Relaxed crystal structures

Cs4BaU3O12 (Im-3m), relaxed in r2SCAN:
{"group": "Im-3m", "cell": {"a": 9.001}, "sites": [["Cs", "8c", 0.25, 0.25, 0.25], ["Ba", "2a", 0, 0, 0], ["U", "6b", 0, 0.5, 0.5], ["O", "12d", 0.25, 0, 0.5], ["O", "12e", 0.2883, 0, 0]]}

Cs4BaU3O12 (Im-3), relaxed in r2SCAN:
{"group": "Im-3", "cell": {"a": 9.041}, "sites": [["Cs", "8c", 0.25, 0.25, 0.25], ["Ba", "2a", 0, 0, 0], ["U", "6b", 0, 0.5, 0.5], ["O", "12d", 0.288, 0, 0], ["O", "12e", 0.2326, 0, 0.5]]}

Cs4RaU3O12 (Im-3), relaxed in r2SCAN:
{"group": "Im-3", "cell": {"a": 9.104}, "sites": [["Cs", "8c", 0.25, 0.25, 0.25], ["Ra", "2a", 0, 0, 0], ["U", "6b", 0, 0.5, 0.5], ["O", "12d", 0.2903, 0, 0], ["O", "12e", 0.2307, 0, 0.5]]}

Fr4BaU3O12 (Im-3), relaxed in r2SCAN:
{"group": "Im-3", "cell": {"a": 9.14}, "sites": [["Fr", "8c", 0.25, 0.25, 0.25], ["Ba", "2a", 0, 0, 0], ["U", "6b", 0, 0.5, 0.5], ["O", "12d", 0.2894, 0, 0], ["O", "12e", 0.2267, 0, 0.5]]}

Cs4BaU3O12 (Im-3), relaxed in PBEsol:
{"group": "Im-3", "cell": {"a": 8.951}, "sites": [["Cs", "8c", 0.25, 0.25, 0.25], ["Ba", "2a", 0, 0, 0], ["U", "6b", 0, 0.5, 0.5], ["O", "12d", 0.2862, 0, 0], ["O", "12e", 0.2395, 0, 0.5]]}

Cs4BaU3O12 (R-3m), relaxed in r2SCAN:
{"group": "R-3m", "cell": {"a": 12.499, "c": 8.283}, "sites": [["Cs", "3a", 0, 0, 0], ["Cs", "9d", 0.5, 0, 0.5], ["Ba", "3b", 0, 0, 0.5], ["U", "9e", 0.5, 0, 0], ["O", "18g", 0.2519, 0, 0.5], ["O", "18h", 0.0896, 0.9104, 0.2312]]}

Cs4BaU3O12 (I-4m2), relaxed in r2SCAN:
{"group": "I-4m2", "cell": {"a": 4.375, "c": 42.979}, "sites": [["Cs", "4e", 0, 0, 0.1206], ["Cs", "4e", 0, 0, 0.4453], ["Ba", "2c", 0, 0.5, 0.25], ["U", "2a", 0, 0, 0], ["U", "4e", 0, 0, 0.3251], ["O", "4e", 0, 0, 0.0449], ["O", "4e", 0, 0, 0.2795], ["O", "4e", 0, 0, 0.37], ["O", "4f", 0, 0.5, 0], ["O", "4f", 0, 0.5, 0.3227], ["O", "4f", 0, 0.5, 0.827]]}
